Relaxed structures from a DFT study of the aqueous equilibrium [Fe(H2O)6]³⁺ + C2H4N4 ⇌ [Fe(C2H5N4)(OH)(H2O)4]³⁺ + H2O; ligand, in any protonation state: 3-amino-1,2,4-triazole

They can include metastable forms and fragments. Learned potentials proposed many of the starting structures.

A dissolved species (2 C, 1 Fe, 14 H, 4 N and 5 O atoms, charge +3, sextet), relaxed in B3LYP-D4 in a continuum of water:
26
pbc="F F F"
Fe -0.407 -0.002 -0.895
C 0.809 -1.724 2.576
N 1.278 -0.484 2.91
C 0.986 0.338 1.871
N 1.273 1.626 1.793
N 0.347 -0.408 0.931
N 0.25 -1.699 1.399
H 0.902 -2.597 3.219
H 1.744 2.099 2.561
H 0.982 2.153 0.969
O -2.315 0.396 -0.179
O -0.074 2.049 -0.786
O -1.265 0.148 -2.792
O -0.737 -2.042 -1.036
O 1.449 -0.125 -1.81
H 0.514 2.45 -1.451
H -0.51 -2.413 -0.144
H -2.578 0.027 0.682
H -0.772 -0.176 -3.565
H 2.106 -0.75 -1.457
H 1.757 -0.224 3.774
H -3.065 0.257 -0.784
H -0.855 2.626 -0.707
H 1.488 -0.195 -2.78
H -1.668 0.995 -3.051
H -1.642 -2.327 -1.249

A dissolved species (2 C, 1 Fe, 16 H, 4 N and 6 O atoms, charge +3, sextet), relaxed in B3LYP-D4 in a continuum of water:
29
pbc="F F F"
Fe 0.044 0.915 0.007
C -0.124 -2.645 -1.933
N -0.291 -3.199 -0.694
C -0.244 -2.179 0.2
N -0.35 -2.294 1.515
N -0.07 -1.032 -0.502
N 0.012 -1.354 -1.842
H -0.107 -3.224 -2.854
H -0.191 -1.469 2.096
H -0.446 -3.21 1.946
O 0.323 2.909 0.474
O 0.942 1.162 -1.985
O 0.382 0.447 2.099
O -1.969 0.779 0.96
O -1.457 1.696 -1.324
O 2.241 0.78 0.394
H -0.406 -4.19 -0.476
H 0.709 3.148 1.334
H -0.408 3.528 0.306
H 0.766 0.284 -2.403
H 1.905 1.283 -2.003
H 1.326 0.555 2.311
H -0.123 0.949 2.761
H -2.232 1.606 1.4
H -2.098 0.082 1.625
H -2.329 1.274 -1.247
H -1.231 1.73 -2.268
H 2.734 1.595 0.201
H 2.694 0.075 -0.1

A dissolved species (2 C, 1 Fe, 14 H, 4 N and 5 O atoms, charge +3, sextet), relaxed in B3LYP-D4 in a continuum of water:
26
pbc="F F F"
Fe -0.579 -0.217 1.498
C 0.27 1.676 -0.98
N 0.779 1.605 -2.241
C 0.994 0.293 -2.533
N 1.479 -0.201 -3.657
N 0.609 -0.379 -1.439
N 0.158 0.48 -0.475
H 0 2.601 -0.478
H 1.6 -1.205 -3.769
H 1.739 0.417 -4.422
O -0.868 1.81 1.89
O -2.438 -0.264 0.557
O -1.173 -0.863 3.097
O 1.411 -0.019 2.078
O -0.126 -2.112 0.637
H 0.969 2.393 -2.864
H 0.61 -1.386 -1.265
H -0.334 2.193 2.608
H -1.786 2.095 2.044
H -3.117 -0.841 0.946
H -2.513 -0.351 -0.409
H -1.187 -1.814 3.293
H 2.128 -0.026 1.421
H 1.716 -0.546 2.836
H 0.548 -2.633 1.107
H -0.89 -2.704 0.518

A dissolved species (2 C, 1 Fe, 14 H, 4 N and 5 O atoms, charge +3, sextet), relaxed in B3LYP-D4 in a continuum of water:
26
pbc="F F F"
Fe -0.368 0.627 1.281
C 0.056 0.857 -1.878
N 0.144 0.069 -2.984
C 0.075 -1.23 -2.581
N 0.124 -2.302 -3.349
N -0.052 -1.179 -1.248
N -0.064 0.116 -0.812
H 0.08 1.944 -1.892
H 0.064 -3.232 -2.94
H 0.223 -2.209 -4.357
O -2.186 0.666 1.209
O -0.285 1.056 3.318
O -0.065 2.606 0.734
O -0.272 -1.464 1.574
O 1.768 0.562 1.434
H 0.245 0.389 -3.95
H -0.129 -1.948 -0.578
H -2.722 0.076 0.653
H -1.009 0.705 3.865
H 0.539 0.89 3.808
H -0.812 3.221 0.838
H 0.727 3.063 1.067
H -1.048 -1.871 1.997
H 0.512 -1.823 2.025
H 2.156 0.006 2.13
H 2.299 0.402 0.635

A dissolved species (2 C, 1 Fe, 14 H, 4 N and 5 O atoms, charge +3, sextet), relaxed in B3LYP-D4 in a continuum of water:
26
pbc="F F F"
Fe -0.554 0.113 -0.915
C 1.96 0.797 0.71
N 2.57 0.576 1.863
C 1.75 -0.29 2.517
N 1.971 -0.789 3.724
N 0.675 -0.562 1.743
N 0.792 0.125 0.58
H 2.327 1.448 -0.081
H 2.814 -0.522 4.227
H 1.318 -1.437 4.159
O -1.601 1.727 -0.15
O 0.313 -1.517 -1.857
O -2.017 0.012 -2.427
O -1.71 -1.204 0.204
O 0.556 1.383 -2.083
H -0.13 -1.164 1.923
H -2.525 1.854 -0.426
H -1.553 1.946 0.796
H 1.274 -1.651 -1.796
H 0.055 -1.707 -2.775
H -2.914 -0.251 -2.158
H -2.119 0.794 -2.997
H -1.811 -2.116 -0.121
H -2.588 -0.909 0.502
H 0.241 2.292 -2.23
H 0.903 1.055 -2.931

A dissolved species (2 C, 1 Fe, 14 H, 4 N and 5 O atoms, charge +3, sextet), relaxed in B3LYP-D4 in a continuum of water:
26
pbc="F F F"
Fe 0.148 -0.785 -0.758
C -0.965 1.705 2.476
N -0.285 2.632 1.778
C 0.193 2.038 0.634
N 0.903 2.637 -0.305
N -0.192 0.753 0.64
N -0.905 0.592 1.792
H -1.47 1.853 3.429
H 1.201 2.079 -1.11
H 1.155 3.618 -0.221
O -1.097 -1.937 0.596
O 1.24 0.215 -1.846
O 0.188 -2.528 -1.898
O 1.682 -1.549 0.475
O -1.667 -0.295 -1.682
H -0.154 3.609 2.054
H -1.311 -0.326 2.005
H -1.949 -2.247 0.243
H -0.688 -2.701 1.036
H 2.197 0.044 -1.861
H 0.953 -2.665 -2.483
H 0.005 -3.38 -1.466
H 2.393 -0.921 0.689
H 2.122 -2.35 0.142
H -1.85 -0.743 -2.527
H -1.846 0.65 -1.831

A dissolved species (2 C, 1 Fe, 14 H, 4 N and 5 O atoms, charge +3, sextet), relaxed in B3LYP-D4 in a continuum of water:
26
pbc="F F F"
Fe -0.902 -0.352 -0.195
C 1.669 2.68 0.626
N 2.626 1.707 0.708
C 2.007 0.527 0.448
N 2.579 -0.665 0.433
N 0.698 0.801 0.21
N 0.512 2.161 0.33
H 1.87 3.737 0.791
H 3.577 -0.762 0.602
H 2.026 -1.482 0.175
O -2.02 1.354 0.156
O -1.078 -0.992 1.769
O -0.779 -0.02 -2.241
O 0.159 -2.094 -0.566
O -2.73 -1.282 -0.574
H 3.615 1.837 0.925
H -1.374 2.101 0.219
H -2.688 1.596 -0.508
H -1.614 -1.786 1.943
H -0.281 -1.065 2.323
H -1.595 -0.129 -2.76
H -0.359 0.802 -2.549
H -0.05 -2.888 -0.043
H 0.272 -2.376 -1.491
H -3.438 -1.188 0.087
H -2.703 -2.224 -0.819

A dissolved species (2 C, 1 Fe, 14 H, 4 N and 5 O atoms, charge +3, sextet), relaxed in B3LYP-D4 in a continuum of water:
26
pbc="F F F"
Fe 0.235 -0.816 -0.688
C -0.961 1.737 2.466
N -0.208 2.632 1.803
C 0.305 2.014 0.687
N 1.097 2.577 -0.208
N -0.137 0.748 0.672
N -0.912 0.619 1.788
H -1.508 1.908 3.392
H 1.422 2.001 -0.99
H 1.389 3.545 -0.11
O -1.011 -1.954 0.674
O 1.249 0.197 -1.838
O 0.381 -2.611 -1.738
O 1.807 -1.48 0.529
O -1.623 -0.445 -1.618
H -0.049 3.603 2.086
H -1.357 -0.283 1.988
H -1.866 -2.268 0.336
H -0.596 -2.714 1.117
H 0.897 0.437 -2.713
H 0.569 -2.563 -2.691
H -0.31 -3.284 -1.618
H 2.449 -0.808 0.819
H 2.331 -2.215 0.164
H -1.836 -1.036 -2.362
H -1.758 0.461 -1.947

A dissolved species (2 C, 1 Fe, 14 H, 4 N and 5 O atoms, charge +3, sextet), relaxed in B3LYP-D4 in a continuum of water:
26
pbc="F F F"
Fe -0.69 -0.402 -0.729
C 2.491 1.223 1.554
N 1.614 1.083 2.564
C 0.45 0.562 2.048
N -0.639 0.281 2.741
N 0.618 0.39 0.73
N 1.891 0.808 0.468
H 3.507 1.607 1.625
H -0.673 0.437 3.745
H -1.436 -0.121 2.24
O -1.115 1.571 -1.339
O -2.099 -0.632 0.422
O 1.025 -0.146 -2.027
O -1.697 -0.999 -2.467
O 0.081 -2.321 -0.41
H 1.789 1.322 3.543
H 2.249 0.752 -0.492
H -1.371 2.193 -0.637
H -1.79 1.655 -2.036
H -2.909 -0.101 0.336
H 1.435 -0.94 -2.411
H 0.92 0.486 -2.759
H -1.164 -1.379 -3.186
H -2.456 -1.594 -2.34
H -0.542 -2.962 -0.027
H 0.512 -2.771 -1.158

A dissolved species (2 C, 1 Fe, 14 H, 4 N and 5 O atoms, charge +3, sextet), relaxed in B3LYP-D4 in a continuum of water:
26
pbc="F F F"
Fe -0.93 0.985 0.536
C 0.758 0.306 -2.028
N 1.588 -0.645 -2.531
C 1.709 -1.634 -1.601
N 2.428 -2.735 -1.704
N 0.948 -1.243 -0.57
N 0.357 -0.039 -0.835
H 0.476 1.219 -2.549
H 2.962 -2.924 -2.549
H 2.447 -3.41 -0.943
O -0.544 -0.767 1.767
O 0.81 1.739 1.461
O -1.23 2.453 -0.501
O -2.526 -0.123 -0.234
O -2.115 1.617 2.133
H 2.045 -0.627 -3.446
H 0.768 -1.714 0.321
H -1.316 -1.314 1.988
H -0.074 -0.611 2.603
H 0.656 2.298 2.243
H 1.491 1.095 1.722
H -0.676 3.249 -0.444
H -3.403 0.083 0.135
H -2.45 -1.093 -0.23
H -2.252 2.574 2.238
H -1.925 1.26 3.018

A dissolved species (2 C, 1 Fe, 14 H, 4 N and 5 O atoms, charge +3, sextet), relaxed in B3LYP-D4 in a continuum of water:
26
pbc="F F F"
Fe -0.936 0.986 0.542
C 0.737 0.312 -2.031
N 1.575 -0.632 -2.534
C 1.713 -1.615 -1.599
N 2.445 -2.708 -1.702
N 0.952 -1.229 -0.566
N 0.346 -0.034 -0.834
H 0.44 1.218 -2.555
H 2.978 -2.894 -2.549
H 2.477 -3.379 -0.938
O -0.538 -0.764 1.774
O 0.802 1.741 1.468
O -1.222 2.46 -0.493
O -2.538 -0.121 -0.22
O -2.139 1.604 2.126
H 2.028 -0.613 -3.451
H 0.781 -1.699 0.326
H -1.307 -1.32 1.985
H -0.081 -0.604 2.617
H 0.648 2.308 2.245
H 1.48 1.096 1.737
H -0.642 3.238 -0.447
H -3.357 -0.102 0.305
H -2.387 -1.053 -0.454
H -2.286 2.559 2.236
H -1.966 1.24 3.011

A dissolved species (2 C, 1 Fe, 14 H, 4 N and 5 O atoms, charge +3, sextet), relaxed in B3LYP-D4 in a continuum of water:
26
pbc="F F F"
Fe -0.737 -0.383 -0.715
C 2.503 1.164 1.529
N 1.635 1.039 2.548
C 0.456 0.541 2.044
N -0.631 0.279 2.747
N 0.607 0.369 0.723
N 1.885 0.763 0.449
H 3.527 1.529 1.591
H -0.655 0.438 3.75
H -1.447 -0.09 2.251
O -1.115 1.586 -1.365
O -2.172 -0.525 0.423
O 0.971 -0.17 -2.036
O -1.741 -1.058 -2.417
O -0.016 -2.308 -0.315
H 1.824 1.274 3.526
H 2.231 0.703 -0.515
H -1.404 2.21 -0.676
H -1.759 1.667 -2.089
H -2.919 0.092 0.35
H 1.339 -0.986 -2.417
H 0.878 0.458 -2.772
H -1.219 -1.462 -3.132
H -2.514 -1.631 -2.276
H -0.467 -3.037 -0.775
H 0.938 -2.461 -0.431

A dissolved species (2 C, 1 Fe, 14 H, 4 N and 5 O atoms, charge +3, sextet), relaxed in B3LYP-D4 in a continuum of water:
26
pbc="F F F"
Fe -0.7 -0.4 -0.724
C 2.49 1.216 1.552
N 1.617 1.07 2.564
C 0.451 0.552 2.048
N -0.636 0.266 2.743
N 0.615 0.389 0.728
N 1.887 0.808 0.465
H 3.507 1.599 1.623
H -0.669 0.418 3.747
H -1.437 -0.126 2.24
O -1.126 1.574 -1.333
O -2.117 -0.621 0.418
O 1.011 -0.133 -2.028
O -1.699 -1.013 -2.461
O 0.046 -2.32 -0.367
H 1.795 1.303 3.544
H 2.242 0.76 -0.495
H -1.411 2.184 -0.631
H -1.783 1.658 -2.047
H -2.92 -0.081 0.331
H 1.407 -0.922 -2.434
H 0.906 0.516 -2.744
H -1.164 -1.409 -3.17
H -2.465 -1.598 -2.331
H -0.616 -3.032 -0.317
H 0.77 -2.657 -0.922

A dissolved species with 12 outer waters (2 C, 1 Fe, 38 H, 4 N and 17 O atoms, charge +3, sextet), relaxed in B3LYP-D4 in a continuum of water:
62
pbc="F F F"
Fe -0.017 1.095 -0.119
C 1.4 0.41 -2.883
N 2.046 -0.604 -3.514
C 2.135 -1.64 -2.636
N 2.692 -2.818 -2.86
N 1.541 -1.214 -1.51
N 1.085 0.064 -1.664
H 1.176 1.373 -3.335
H 3.119 -3.037 -3.772
H 2.699 -3.518 -2.123
O 0.516 -0.672 0.984
O 1.753 1.883 0.658
O -0.336 2.599 -1.172
O -1.683 0.096 -0.793
O -1.051 1.743 1.57
H 2.425 -0.612 -4.508
H 1.409 -1.684 -0.61
H -0.246 -1.114 1.435
H 1.168 -0.475 1.699
H 1.975 1.527 1.551
H 1.691 2.881 0.738
H 0.289 3.34 -1.115
H -2.514 0.407 -0.333
H -1.674 -0.902 -0.718
H -1.066 2.73 1.71
H -0.867 1.3 2.443
O -0.609 0.338 3.809
H -1.108 0.538 4.616
H -0.972 -0.509 3.456
O 1.378 4.501 0.704
H 1.954 5.064 1.243
H 0.471 4.603 1.079
O -1.142 -4.156 3.756
H -0.963 -4.926 3.193
H -0.379 -4.11 4.354
O -2.719 3.832 -0.624
H -1.912 3.341 -0.918
H -3.335 3.136 -0.342
O -1.521 -1.851 2.342
H -1.393 -2.692 2.847
H -2.49 -1.668 2.324
O 1.991 0.459 2.968
H 2.723 0.148 3.521
H 1.183 0.465 3.529
O -1.226 4.407 1.583
H -1.877 4.374 0.834
H -1.645 4.911 2.297
O 3.871 -3.374 -5.434
H 3.476 -4.095 -5.951
H 4.825 -3.557 -5.436
O -1.738 -2.546 -0.443
H -1.622 -2.524 0.53
H -0.944 -2.988 -0.782
O -3.654 1.077 0.713
H -3.966 0.297 1.225
H -2.898 1.42 1.232
O 3.02 -0.816 -6.012
H 3.41 -1.72 -5.939
H 3.764 -0.229 -6.218
O -4.214 -1.247 2.157
H -4.718 -1.914 1.664
H -4.691 -1.145 2.997

A dissolved species with 12 outer waters (2 C, 1 Fe, 38 H, 4 N and 17 O atoms, charge +3, sextet), relaxed in B3LYP-D4 in a continuum of water:
62
pbc="F F F"
Fe -0.408 0.317 -0.018
C 1.779 2.939 2.608
N 1.236 2.138 3.539
C 0.468 1.213 2.879
N -0.23 0.237 3.46
N 0.556 1.434 1.564
N 1.372 2.521 1.434
H 2.437 3.787 2.791
H -0.349 0.249 4.469
H -0.936 -0.222 2.875
O -1.386 2.054 -0.527
O -1.825 -0.233 1.122
O 1.206 0.763 -1.245
O -1.159 -0.582 -1.762
O 0.619 -1.338 0.61
H 1.363 2.217 4.587
H 1.587 2.926 0.488
H -2.366 1.904 -0.674
H -1.046 2.601 -1.286
H -2.596 0.356 1.155
H 1.775 0.053 -1.645
H 1.643 1.642 -1.322
H -0.662 -1.384 -2.091
H -2.123 -0.831 -1.728
H 0.227 -2.231 0.384
H 1.599 -1.444 0.516
O -0.399 3.429 -2.608
H -0.922 4.156 -2.978
H -0.481 2.665 -3.24
O 2.59 -1.321 -2.195
H 2.984 -1.671 -1.357
H 3.318 -1.228 -2.829
O 0.258 -2.673 -2.606
H 1.166 -2.28 -2.575
H 0.119 -2.976 -3.516
O 1.855 3.36 -1.123
H 2.631 3.851 -1.432
H 1.099 3.592 -1.718
O 2.114 -4.631 0.664
H 2.143 -4.999 1.56
H 1.171 -4.406 0.507
O -3.748 -1.206 -1.507
H -3.635 -1.863 -0.777
H -4.222 -1.659 -2.222
O -2.847 -2.658 0.603
H -3.377 -3.002 1.337
H -2.467 -1.79 0.915
O -0.398 -3.685 -0.116
H -0.292 -3.498 -1.075
H -1.337 -3.484 0.112
O 1.502 2.263 6.231
H 1.259 3.119 6.62
H 2.403 2.093 6.552
O 3.169 -2.16 0.296
H 3.926 -1.947 0.862
H 2.913 -3.1 0.494
O -3.96 1.464 -0.781
H -3.992 0.525 -1.077
H -4.479 1.959 -1.432
O -0.623 1.112 -3.966
H -1.36 1.037 -4.591
H -0.86 0.524 -3.215
